Relaxed structures: amorphous SiO2/HfO2 with an oxide layer of 75% Sn and 25% Dy

Each slab has the added oxide between SiO2 below and HfO2 above. Learned potentials melted, quenched and relaxed it. DFT then relaxed only its middle, for up to 12 steps.

A slab (Dy2Hf24O111Si24Sn6), relaxed in r2SCAN:
167
Lattice="10.5 0 0 0 10.5 0 0 0 29" pbc="T T F"
O 2.996 5.014 5.001
O 5.246 6.572 5.342
O 5.366 3.873 5.402
Si 4.455 5.193 5.704
O 7.318 8.254 5.937
O 0.257 4.085 5.966
O 7.016 1.911 6.141
Si 1.819 4.564 6.069
O 10.146 8.079 6.291
Si 5.887 7.631 6.427
O 3.101 0.407 6.522
O 2.465 3.141 6.59
Si 5.922 2.995 6.662
O 1.563 6.036 6.732
O 4.772 8.794 6.679
Si 8.675 8.676 6.774
O 8.685 10.321 6.823
O 2.119 8.527 7.108
Si 8.118 1.306 7.175
Si 0.922 7.451 7.171
Si 3.167 1.871 7.27
O 9.255 2.443 7.286
Si 3.418 9.474 7.255
O 4.739 2.2 7.418
Si 10.026 3.853 7.419
O 4.248 5.209 7.362
O 6.521 4.073 7.753
O 9.201 5.213 7.819
O 6.17 6.789 7.8
O 8.483 7.932 8.2
Si 5.619 5.339 8.272
O 7.323 1.287 8.589
O 0.644 3.569 8.573
O 2.486 1.594 8.726
Si 9.276 6.598 8.718
O 0.328 7.123 8.665
O 3.622 9.763 8.858
Si 3.483 0.629 9.677
O 5.335 5.368 9.815
O 5.033 0.987 10.009
Si 6.63 1.277 10.065
Si 0.486 3.775 10.208
O 8.666 6.364 10.177
O 2.997 6.739 10.302
O 6.637 2.768 10.698
O 9.447 3.949 10.733
O 1.093 5.176 10.652
Si 4.244 5.87 10.879
O 7.455 0.289 11.097
O 2.705 0.481 11.077
O 1.119 2.562 11.054
Si 1.693 6.535 11.291
Si 8.826 5.317 11.389
O 3.741 4.434 11.497
O 0.598 7.706 11.461
O 4.965 6.802 11.939
Si 1.925 1.552 11.998
O 7.382 4.921 11.984
Si 6.961 3.368 12.152
O 9.045 8.89 12.189
Si 7.743 9.839 12.387
O 9.601 6.074 12.613
O 6.393 9.034 12.674
O 2.298 6.261 12.764
Si 10.012 7.69 12.782
O 3.038 2.359 12.907
O 8.051 2.515 12.898
Si 3.921 3.712 12.906
O 0.925 0.749 12.99
O 5.569 3.499 13.109
Hf 4.947 7.99 13.428
O 3.526 9.839 13.73
O 8.086 0.046 13.893
O 0.755 8.067 13.943
Sn 1.478 9.868 14.236
O 3.684 4.498 14.331
O 8.873 7.611 14.404
O 6.014 6.542 14.469
Dy 8.639 2.069 14.834
Dy 2.082 6.247 14.839
O 0.169 2.604 15.178
O 7.678 4.103 15.235
Hf 5.623 4.38 15.205
O 3.758 7.528 15.221
O 5.576 1.885 15.287
Sn 4.314 0.3 15.38
Sn 8.364 9.275 15.434
O 5.754 9.361 15.351
Hf 8.416 6.011 15.725
O 10.294 9.974 15.66
O 10.49 5.613 15.804
O 2.317 10.27 16.013
Sn 5.529 7.575 16.283
Sn 0.903 3.698 16.526
O 7.562 7.9 16.602
O 6.367 5.724 16.664
O 7.895 1.014 16.875
O 4.953 3.732 17.004
O 2.17 5.159 17.027
Hf 6.209 1.995 17.348
O 4.592 0.621 17.357
Sn 0.869 9.59 17.466
O 8.797 5.89 17.677
O 1.997 2.506 17.766
O 9.968 8.113 17.76
O 1.95 7.898 17.89
Hf 0.416 6.243 18.041
O 4.77 7.109 18.034
O 10.362 0.767 18.225
O 0.019 4.131 18.298
O 7.074 3.59 18.364
Hf 5.694 5.146 18.492
O 2.187 0.14 18.762
Si 1.228 1.474 18.823
O 7.239 9.23 18.892
O 6.295 1.107 19.16
Hf 8.344 7.689 19.221
Hf 8.336 0.45 19.293
Hf 4.255 0.577 19.325
Hf 8.681 4.282 19.335
Hf 3.255 7.393 19.352
Hf 2.463 3.938 19.497
O 1.786 5.892 19.549
O 7.106 5.957 19.558
O 9.054 2.346 19.84
O 4.058 2.564 19.766
O 4.191 5.538 19.828
O 9.734 6.042 19.888
O 4.211 9.172 19.875
O 9.497 9.367 19.928
O 1.298 2.401 20.121
O 3.006 0.612 21.511
O 8.257 0.612 21.5
O 3.007 4.091 21.509
O 8.257 4.09 21.501
O 3.019 7.601 21.506
O 8.27 7.601 21.496
O 0.287 0.603 21.706
O 5.535 0.603 21.705
O 0.287 4.096 21.707
O 5.536 4.096 21.705
O 0.297 7.599 21.697
O 5.546 7.6 21.693
Hf 4.418 2.35 21.997
Hf 9.67 2.349 21.99
Hf 4.431 5.849 21.987
Hf 9.683 5.847 21.983
Hf 9.683 9.35 21.981
Hf 4.43 9.35 21.989
Hf 1.76 0.6 23.097
Hf 7.013 0.601 23.089
Hf 1.762 4.096 23.096
Hf 7.014 4.096 23.089
Hf 1.768 7.598 23.09
Hf 7.02 7.599 23.081
O 0.613 2.349 23.519
O 3.056 2.352 23.478
O 5.865 2.35 23.518
O 8.307 2.35 23.469
O 3.065 5.848 23.46
O 8.315 5.848 23.452
O 0.624 5.852 23.514
O 5.875 5.854 23.51
O 0.623 9.346 23.513
O 5.876 9.347 23.511
O 3.064 9.352 23.461
O 8.315 9.352 23.45

A slab (Dy2Hf24O111Si24Sn6), relaxed in r2SCAN:
167
Lattice="10.5 0 0 0 10.5 0 0 0 29" pbc="T T F"
O 10.183 8.895 5.013
O 0.717 1.18 5.236
O 9.416 6.224 5.284
O 10.373 3.712 5.362
O 7.665 4.291 5.633
O 4.187 0.811 5.731
Si 0.645 10.102 5.708
O 5.076 3.48 5.776
Si 9.2 7.764 5.779
O 7.568 8.087 5.832
O 2.51 2.918 5.912
Si 9.216 4.729 5.937
O 2.205 9.547 5.864
Si 0.905 2.618 6.038
O 4.89 8.663 6.186
Si 3.995 2.358 6.305
O 5.842 6.102 6.343
Si 6.223 4.49 6.381
Si 3.746 9.859 6.404
Si 6.169 7.696 6.641
O 10.27 10.38 7.041
O 9.73 7.758 7.313
O 9.373 4.705 7.568
O 0.59 2.769 7.658
O 4.166 2.169 7.925
O 6.368 3.982 7.909
O 3.679 10.112 8.024
Si 9.988 9.17 8.055
O 6.127 0.39 8.206
O 6.428 7.874 8.265
Si 10.389 3.931 8.58
Si 4.596 0.791 8.687
O 0.977 9.071 8.675
O 8.571 9.499 8.732
Si 7.278 10.317 9.178
O 0.939 4.933 9.268
Si 5.927 4.309 9.442
O 5.906 5.892 9.531
O 9.476 3.063 9.565
Si 6.393 7.389 9.898
O 4.463 3.872 10.017
O 7.751 1.033 10.2
O 1.932 7.316 10.214
Si 1.46 8.869 10.198
O 6.434 9.283 10.19
O 4.719 0.892 10.321
O 7.008 3.559 10.386
Si 8.292 2.601 10.54
Si 1.327 5.867 10.521
O 2.689 9.803 10.546
O 7.724 7.241 10.858
O 0.215 9.224 11.201
Si 3.582 3.877 11.379
O 2.523 5.167 11.361
O 10.485 6.115 11.388
O 2.755 2.507 11.491
O 5.495 7.292 11.535
Sn 6.05 10.475 11.768
Sn 2.978 0.62 11.951
O 8.97 2.698 11.972
Si 7.077 7.355 12.429
O 4.477 4.437 12.649
Si 0.229 9.598 12.809
Sn 4.196 6.416 12.936
Si 10.053 6.576 12.855
O 4.53 0.103 12.987
O 6.958 1.099 13.048
O 6.883 8.91 12.953
O 8.483 6.762 13.141
O 1.541 10.479 13.138
O 3.319 8.133 13.311
O 0.146 8.024 13.428
O 9.466 10.418 13.354
Sn 8.771 1.763 13.665
O 6.175 6.406 13.754
O 2.096 3.463 13.91
O 0.087 5.47 13.902
Si 0.687 4.046 14.519
O 10.056 2.917 14.586
O 7.096 3.915 14.552
O 3.244 5.997 14.721
Dy 6.549 10.071 14.885
Si 6.688 5.426 15.044
O 4.968 2.456 15.183
Sn 3.523 3.95 15.214
Sn 3.063 8.114 15.332
O 7.605 1.554 15.368
Si 6.506 2.761 15.583
Dy 9.68 7.491 15.721
O 4.695 9.255 15.749
O 1.247 8.745 15.839
O 8.256 9.14 15.849
O 1.237 4.586 15.928
O 5.292 5.104 15.887
O 7.954 5.939 15.892
O 6.67 3.205 17.178
O 3.216 3.318 17.161
O 6.474 0.435 17.538
O 3.136 8.275 17.478
O 10.063 5.899 17.575
O 3.006 0.351 17.664
O 10.085 0.448 17.684
O 10.047 3.343 17.722
O 6.506 8.449 17.715
O 9.977 8.454 17.662
O 3.095 5.681 17.776
Hf 1.258 9.653 17.841
Hf 1.314 4.468 17.905
Hf 8.395 4.58 17.926
Hf 4.788 9.591 17.896
Hf 8.257 9.63 17.892
Hf 4.835 4.566 17.992
O 6.58 5.602 18.068
Hf 3.091 1.715 19.135
Hf 6.573 1.766 19.106
Hf 10.06 1.843 19.125
O 1.476 2.931 19.227
O 4.847 2.942 19.2
Hf 3.038 7.072 19.214
Hf 10.064 7.113 19.242
O 8.181 2.995 19.275
Hf 6.521 7.17 19.273
O 1.338 8.271 19.329
O 4.724 8.245 19.459
O 8.299 8.233 19.452
O 4.822 0.427 19.602
O 1.317 0.453 19.622
O 8.261 0.471 19.574
O 1.255 5.714 19.625
O 8.497 5.671 19.65
O 4.732 5.713 19.698
O 3.059 1.595 21.309
O 6.559 1.592 21.309
O 10.065 1.597 21.31
O 3.058 6.844 21.307
O 6.562 6.841 21.305
O 10.07 6.847 21.308
O 3.056 4.317 21.505
O 6.558 4.314 21.502
O 10.059 4.317 21.502
O 3.061 9.567 21.508
O 6.559 9.565 21.503
O 10.062 9.567 21.507
Hf 1.31 0.182 21.795
Hf 4.809 0.181 21.794
Hf 8.309 0.179 21.794
Hf 1.308 5.434 21.791
Hf 4.807 5.429 21.787
Hf 8.308 5.429 21.79
Hf 3.055 2.844 22.894
Hf 6.556 2.843 22.894
Hf 10.059 2.846 22.894
Hf 3.06 8.093 22.894
Hf 6.559 8.091 22.892
Hf 10.062 8.095 22.896
O 4.807 1.548 23.267
O 8.305 1.548 23.265
O 1.309 1.553 23.267
O 1.305 3.995 23.32
O 4.808 3.989 23.315
O 8.307 3.99 23.316
O 1.309 6.801 23.268
O 4.811 6.796 23.261
O 8.31 6.798 23.261
O 1.311 9.243 23.324
O 4.811 9.238 23.319
O 8.308 9.239 23.32

A slab (Dy2Hf24O111Si24Sn6), relaxed in r2SCAN:
167
Lattice="10.5 0 0 0 10.5 0 0 0 29" pbc="T T F"
O 1.71 0.561 5.075
O 2.025 3.406 5.202
O 8.828 3.955 5.513
O 2.77 6.049 5.464
O 9.518 6.581 5.454
O 10.242 9.147 5.548
O 4.935 7.755 5.577
O 2.35 8.626 5.582
Si 1.447 2 5.795
O 10.325 1.927 5.918
Si 1.227 9.735 5.918
O 7.623 1.511 6.023
Si 3.375 7.465 6.033
O 7.717 8.217 6.129
Si 2.111 4.739 6.178
Si 9.323 7.994 6.237
Si 8.882 2.516 6.29
Si 9.522 5.212 6.297
Si 6.15 8.318 6.549
O 5.924 9.937 6.641
O 0.576 4.932 6.676
Si 6.875 0.625 7.189
O 2.175 1.933 7.253
O 3.033 4.495 7.474
O 1.116 10.161 7.507
O 8.635 5.38 7.664
O 3.365 7.484 7.658
O 9.944 7.774 7.743
O 8.842 2.826 7.888
O 5.944 7.46 7.929
O 8.086 10.448 8.034
O 5.98 1.523 8.181
Si 1.67 0.915 8.405
Si 8.258 4.146 8.64
Si 4.543 7.228 8.747
O 6.67 3.954 8.863
Si 3.412 4.418 9.017
O 4.247 3.076 9.217
Si 5.795 2.663 9.338
Si 9.946 8.226 9.282
O 2.795 0.264 9.384
O 0.815 1.897 9.4
O 4.284 5.745 9.386
Si 8.414 9.895 9.521
O 10.047 9.868 9.515
O 8.333 8.246 9.669
O 2.129 4.19 9.998
O 4.532 8.255 9.976
O 8.94 4.301 10.091
O 0.545 7.594 10.266
Si 1.464 2.822 10.577
O 7.731 0.069 10.795
O 6.108 2.5 10.894
Si 2.643 0.31 11.007
O 2.488 1.87 11.421
Si 4.08 8.455 11.511
O 1.351 9.94 11.473
O 0.326 3.258 11.619
Si 9.508 4.166 11.578
Si 1.153 8.32 11.623
O 3.901 10.071 11.716
O 2.658 7.717 11.788
O 9.706 5.574 12.28
Si 7.754 10.303 12.4
O 5.173 7.917 12.532
O 8.44 3.33 12.563
Dy 6.103 3.748 12.605
O 7.002 5.995 12.754
O 0.209 8.069 12.881
O 6.304 0.166 12.957
O 8.942 0.799 13.049
O 8.219 8.91 13.047
O 4.652 5.418 13.393
Si 5.674 6.686 13.452
O 4.587 2.648 13.729
Si 8.648 2.211 13.784
Sn 8.685 5.922 13.926
O 7.107 2.17 14.385
Sn 9.79 9.06 14.358
Hf 5.371 0.977 14.466
O 9.655 2.531 14.942
Dy 3.531 4.225 14.936
O 7.616 4.611 14.933
O 6.022 7.268 14.913
O 10.348 5.405 15.015
O 8.735 7.487 15.161
O 2.043 2.713 15.28
O 0.971 8.603 15.374
O 5.492 9.878 15.773
O 8.671 10.007 15.808
Sn 0.507 3.599 15.955
Hf 7.05 8.615 15.999
Sn 0.889 6.808 16.098
Hf 6.754 3.413 16.202
O 2.09 5.305 16.214
O 5.422 1.857 16.314
O 5.098 4.581 16.379
O 7.746 2.17 17.535
O 0.274 1.902 17.636
O 10.121 4.363 17.558
O 7.064 7.272 17.636
O 3.807 7.044 17.733
O 10.293 7.119 17.742
O 3.391 9.783 17.681
Hf 5.082 0.403 17.834
O 0.222 9.876 17.765
O 7.075 9.957 17.796
Hf 8.954 0.427 17.905
O 3.405 1.786 17.934
O 7.179 4.622 17.867
Hf 5.334 5.884 17.983
Sn 1.819 0.505 18.198
Hf 8.819 5.738 18.292
O 1.852 4.202 19.201
O 5.071 4.299 19.212
Hf 7.206 3.032 19.349
Hf 0.149 3.189 19.318
Hf 3.493 8.282 19.267
Hf 3.461 3.144 19.402
Sn 0.217 8.4 19.366
Hf 7.03 8.493 19.395
O 8.911 9.44 19.389
O 5.237 9.478 19.41
O 5.553 1.711 19.564
O 8.836 1.657 19.711
O 8.891 4.291 19.725
O 1.865 9.585 19.689
O 5.481 6.957 19.79
O 8.708 6.974 19.827
O 1.791 7.087 19.801
O 1.707 1.746 19.855
O 0.076 2.865 21.44
O 3.582 2.861 21.446
O 0.081 8.111 21.436
O 3.591 8.109 21.441
O 7.098 8.116 21.445
O 7.083 2.868 21.451
O 0.084 0.337 21.63
O 3.589 0.334 21.633
O 7.088 0.338 21.64
O 0.086 5.582 21.637
O 3.587 5.582 21.642
O 7.087 5.588 21.648
Hf 1.835 1.449 21.919
Hf 5.338 1.452 21.931
Hf 8.835 1.456 21.925
Hf 1.837 6.695 21.923
Hf 5.338 6.7 21.93
Hf 8.84 6.704 21.927
Hf 0.083 4.112 23.029
Hf 3.583 4.111 23.033
Hf 7.084 4.118 23.038
Hf 0.087 9.364 23.02
Hf 3.589 9.363 23.024
Hf 7.092 9.366 23.03
O 1.838 0.009 23.444
O 1.828 2.815 23.394
O 5.33 2.818 23.407
O 8.836 2.823 23.403
O 1.837 8.068 23.389
O 5.343 8.069 23.4
O 8.847 8.072 23.402
O 5.337 0.009 23.454
O 8.84 0.016 23.451
O 1.834 5.259 23.457
O 5.332 5.261 23.462
O 8.837 5.266 23.458

A slab (Dy2Hf24O111Si24Sn6), relaxed in r2SCAN:
167
Lattice="10.5 0 0 0 10.5 0 0 0 29" pbc="T T F"
O 8.546 9.016 5.054
O 9.991 1.163 5.252
O 8.214 6.169 5.284
O 1.482 3.083 5.68
O 9.409 3.753 5.697
Si 7.879 7.685 5.818
Si 9.007 10.452 5.806
O 6.736 4.058 5.88
O 7.59 0.715 6.023
Si 10.462 2.546 6.041
O 2.165 5.665 5.963
O 6.249 7.796 5.973
Si 8.198 4.75 6.127
O 4.088 3.887 6.301
O 3.49 7.952 6.267
Si 2.477 4.132 6.448
O 5.176 10.099 6.489
Si 4.969 8.501 6.711
Si 5.566 3.624 6.929
Si 2.273 7.023 6.862
O 0.841 7.789 6.911
Si 6.334 0.602 7.041
O 9.816 9.944 7.131
O 5.664 2.043 7.241
O 8.616 7.689 7.256
O 10.492 2.224 7.623
Si 10.016 8.405 7.632
O 8.33 4.993 7.744
O 2.137 4.033 8.033
O 5.89 4.426 8.328
O 4.992 8.235 8.3
O 6.987 0.029 8.406
O 2.608 6.528 8.386
Si 7.31 4.896 9.008
Si 0.094 1.795 9.205
O 10.184 8.276 9.193
Si 3.817 7.49 9.283
O 0.549 0.264 9.382
Si 2.4 3.603 9.514
O 7.526 6.25 9.827
O 1.347 2.541 9.931
O 3.146 8.841 9.995
Si 7.25 10.092 9.953
O 7.484 3.724 10.063
Si 10.278 9.573 10.148
O 9.388 2.193 10.186
O 6.85 8.6 10.36
O 8.804 10.173 10.396
O 4.284 6.581 10.479
O 3.374 4.123 10.554
O 6.41 0.651 10.828
Si 7.503 7.286 11.067
Si 8.512 3.182 11.155
O 0.573 8.957 11.382
Si 3.326 9.163 11.582
O 8.947 7.596 11.757
O 9.38 4.232 11.957
Dy 2.841 5.67 12.05
O 2.571 10.488 12.088
O 0.662 6.284 12.242
Si 6.305 1.239 12.31
O 7.472 2.476 12.264
O 6.611 6.788 12.291
Si 10.471 7.752 12.31
O 4.855 9.427 12.265
O 3.077 7.812 12.513
O 4.869 1.702 12.815
O 1.766 4.017 13.171
Sn 5.103 7.615 13.172
O 7.078 0.554 13.625
O 4.465 5.732 13.643
Hf 10.333 4.742 13.684
Sn 3.515 0.435 13.765
O 0.283 8.396 13.753
O 9.353 3.168 14.449
O 6.304 3.99 14.423
O 2.174 1.675 14.452
Sn 7.578 2.535 14.521
Si 2.204 3.244 14.533
Si 4.974 4.738 14.852
O 9.515 6.039 14.892
O 1.923 6.611 14.937
Si 1.413 8.141 14.904
O 5.73 8.299 14.869
O 2.687 9.2 14.941
O 3.633 3.803 15.094
O 4.65 0.248 15.36
Hf 6.627 9.987 15.381
O 1.077 3.9 15.545
O 6.962 1.538 16.095
O 8.283 9.146 16.142
O 10.289 1.241 16.33
O 5.044 5.466 16.284
O 0.551 8.467 16.258
Dy 2.637 5.552 16.732
Sn 9.511 6.401 16.809
Hf 3.813 9.452 16.865
Sn 9.964 9.918 17.009
Sn 0.26 2.91 17.252
O 7.558 6.621 17.28
O 5.869 9.82 17.316
O 2.481 0.239 17.444
O 9.415 4.388 17.473
O 3.242 7.565 17.476
O 0.794 6.26 17.729
O 2.036 3.603 17.922
O 6.989 3.607 17.931
O 8.127 0.213 18.069
Hf 6.46 1.73 18.127
Hf 6.111 5.485 18.142
O 9.428 8 18.302
Hf 7.309 8.551 18.26
O 4.664 2.278 18.779
O 4.183 5.274 18.809
O 5.704 7.403 18.886
O 0.233 10.294 18.899
O 9.878 2.347 19.09
O 3.982 9.423 19.068
Hf 2.302 0.025 19.371
Hf 3.273 3.515 19.468
Hf 8.601 3.973 19.479
Hf 3.715 7.402 19.458
Hf 0.388 6.931 19.587
Hf 9.053 0.544 19.748
O 7.45 1.956 19.962
O 7.069 5.232 19.954
O 9.817 5.414 19.991
O 2.081 5.807 20.023
O 1.828 8.583 20.028
O 2.13 1.924 20.067
O 7.612 9.242 20.057
O 3.346 0.213 21.669
O 8.598 0.215 21.677
O 3.345 3.717 21.67
O 8.595 3.718 21.677
O 3.347 7.216 21.669
O 8.598 7.214 21.676
O 0.819 0.22 21.868
O 6.071 0.222 21.868
O 0.817 3.72 21.866
O 6.07 3.721 21.869
O 0.82 7.219 21.867
O 6.071 7.221 21.87
Hf 1.933 1.971 22.153
Hf 7.185 1.971 22.16
Hf 1.934 5.47 22.154
Hf 7.186 5.471 22.162
Hf 1.935 8.97 22.154
Hf 7.186 8.971 22.161
Hf 4.598 0.219 23.254
Hf 9.851 0.22 23.261
Hf 4.598 3.72 23.255
Hf 9.851 3.719 23.26
Hf 4.598 7.22 23.255
Hf 9.85 7.219 23.259
O 3.303 1.968 23.624
O 8.555 1.971 23.633
O 3.305 5.471 23.625
O 8.556 5.471 23.636
O 3.305 8.968 23.627
O 8.557 8.967 23.634
O 0.496 1.971 23.681
O 5.744 1.97 23.682
O 0.498 5.469 23.68
O 5.745 5.47 23.683
O 0.497 8.971 23.68
O 5.745 8.972 23.681

A slab (Dy2Hf24O111Si24Sn6), relaxed in r2SCAN:
167
Lattice="10.5 0 0 0 10.5 0 0 0 29" pbc="T T F"
O 1.194 2.421 5.024
O 9.444 0.815 5.384
O 3.773 2.955 5.45
O 1.853 4.984 5.407
O 1.628 7.661 5.502
Si 2.246 3.444 5.742
O 3.962 6.274 5.728
O 5.391 8.342 5.658
O 7.312 9.922 5.683
O 5.031 0.62 5.798
Si 0.433 1.247 5.846
O 1.341 10.381 5.803
O 9.752 8.802 5.973
Si 2.404 6.354 6.097
O 6.418 5.698 6.229
Si 0.856 8.887 6.241
Si 8.786 10.09 6.236
Si 5.823 9.786 6.272
Si 4.861 2.137 6.357
O 6.269 3.005 6.369
Si 5.295 6.881 6.372
Si 6.443 4.4 7.221
O 0.125 1.775 7.35
O 2.088 3.343 7.341
O 2.34 6.485 7.726
O 1.108 8.76 7.838
O 4.353 1.982 7.908
O 5.719 9.681 7.901
O 8.699 10.322 7.851
O 5.27 7.155 7.974
O 5.158 4.375 8.217
Si 0.986 2.712 8.33
O 7.704 4.504 8.252
Si 1.553 7.498 8.74
Si 5.941 8.342 8.829
O 0.121 3.906 8.977
O 0.263 6.569 9.186
O 7.543 8.346 9.156
O 1.962 1.912 9.348
Si 3.621 1.879 9.338
Si 8.545 9.646 9.349
Si 6.428 4.415 9.421
O 10.002 9.214 9.899
Si 0.465 5.16 9.955
O 2.046 8.174 10.102
O 3.844 0.49 10.201
O 5.114 8.461 10.209
O 6.662 3.065 10.254
O 4.028 3.071 10.382
O 6.395 5.702 10.377
O 1.999 5.105 10.455
O 7.944 0.063 10.573
Si 0.748 8.878 10.864
O 9.968 5.112 11.269
O 1.448 10.255 11.348
Si 3.006 0.129 11.537
Sn 2.585 3.595 11.577
O 0.75 2.891 11.715
Si 6.955 2.973 11.85
Si 5.158 8.493 11.819
Si 6.382 5.845 12.011
O 0.293 7.901 12.03
O 8.524 3.159 12.069
Si 7.471 0.069 12.167
O 5.187 6.932 12.323
O 3.795 9.374 12.332
O 6.399 9.351 12.338
O 6.603 1.483 12.37
O 2.901 1.449 12.542
Si 10.004 3.553 12.541
O 6.177 4.281 12.529
O 7.721 6.503 12.583
Sn 9.665 6.507 12.773
O 2.634 4.49 13.306
O 8.581 10.378 13.312
O 10.044 4.753 13.699
O 10.184 2.379 13.819
Sn 1.386 1.387 13.997
O 1.451 9.915 14.032
O 9.917 7.508 14.464
O 4.79 8.251 14.771
Sn 3.213 9.388 14.763
Si 2.751 4.196 14.896
O 2.573 2.574 15.095
Dy 9.5 9.75 15.207
O 4.125 4.95 15.352
Dy 10.115 3.429 15.789
O 0.456 1.112 15.882
O 1.556 4.742 15.874
O 2.522 7.923 15.936
Hf 4.284 6.778 16.022
O 7.853 8.237 16.048
O 3.316 0.261 16.161
O 8.569 4.99 16.191
Sn 9.328 6.83 16.213
O 10.343 8.463 16.945
Hf 2.119 1.345 17.313
O 5.661 6.833 17.474
O 8.579 10.346 17.518
O 8.583 2.815 17.583
O 0.697 3.055 17.723
O 3.232 3.141 17.656
O 0.405 6.23 17.743
O 3.107 6.372 17.729
O 6.082 2.935 17.815
Hf 1.674 8.085 17.813
O 6.003 10.149 17.831
Hf 7.447 4.581 17.975
Hf 7.302 8.51 17.954
Hf 1.971 4.685 18.105
O 8.143 6.563 18.098
O 1.328 10.096 18.056
Sn 7.29 1.285 18.217
O 3.519 1.126 19.009
O 3.469 8.438 19.005
Hf 4.561 2.987 19.205
Hf 10.062 10.086 19.186
Hf 9.954 2.887 19.335
Hf 4.608 6.536 19.27
Hf 4.632 10.019 19.339
Hf 9.726 6.553 19.413
O 8.745 8.498 19.425
O 8.756 4.612 19.46
O 6.027 4.918 19.547
O 8.745 1.222 19.633
O 3.495 4.758 19.565
O 0.722 8.111 19.71
O 5.973 8.216 19.728
O 0.753 1.331 19.765
O 5.968 1.307 19.81
O 0.76 4.735 19.781
O 4.854 3.02 21.404
O 10.104 3.021 21.402
O 4.853 6.523 21.402
O 10.103 6.523 21.401
O 4.853 10.02 21.401
O 10.103 10.023 21.4
O 2.132 3.014 21.598
O 7.381 3.015 21.599
O 2.131 6.513 21.598
O 7.382 6.513 21.6
O 2.131 10.014 21.598
O 7.381 10.014 21.597
Hf 1.018 1.264 21.887
Hf 6.268 1.263 21.886
Hf 1.019 4.764 21.886
Hf 6.269 4.765 21.887
Hf 1.019 8.264 21.884
Hf 6.269 8.264 21.886
Hf 3.604 3.013 22.988
Hf 8.855 3.014 22.988
Hf 3.604 6.513 22.987
Hf 8.855 6.514 22.986
Hf 3.605 10.012 22.986
Hf 8.855 10.014 22.986
O 2.459 1.263 23.412
O 4.9 1.265 23.358
O 7.71 1.264 23.41
O 10.15 1.269 23.36
O 2.458 4.763 23.412
O 4.899 4.768 23.359
O 7.709 4.764 23.415
O 10.15 4.769 23.356
O 2.459 8.262 23.41
O 4.9 8.268 23.359
O 7.71 8.264 23.412
O 10.15 8.269 23.357
